Relaxed crystal structures

Mn2GaO2(BO3) (Pbam), relaxed in r2SCAN+U:
{"group": "Pbam", "cell": {"a": 9.713, "b": 12.48, "c": 3.024}, "sites": [["Mn", "2a", 0, 0, 0], ["Mn", "2d", 0, 0.5, 0.5], ["Mn", "4g", -0.0007, 0.2747, 0], ["Ga", "4h", 0.2423, 0.115, 0.5], ["B", "4h", 0.2346, 0.8608, 0.5], ["O", "4g", 0.1182, 0.1401, 0], ["O", "4g", 0.1258, 0.5813, 0], ["O", "4h", 0.1242, 0.3589, 0.5], ["O", "4h", 0.1616, 0.9563, 0.5], ["O", "4h", 0.1637, 0.764, 0.5]]}

Fe2TeO6 (Pbcn), relaxed in r2SCAN+U:
{"group": "Pbcn", "cell": {"a": 4.564, "b": 16.7, "c": 5.02}, "sites": [["Fe", "4c", 0, 0.0544, 0.25], ["Fe", "4c", 0, 0.7229, 0.25], ["Te", "4c", 0, 0.3848, 0.25], ["O", "8d", 0.2249, 0.2983, 0.0831], ["O", "8d", 0.2284, 0.372, 0.5695], ["O", "8d", 0.2398, 0.0394, 0.589]]}
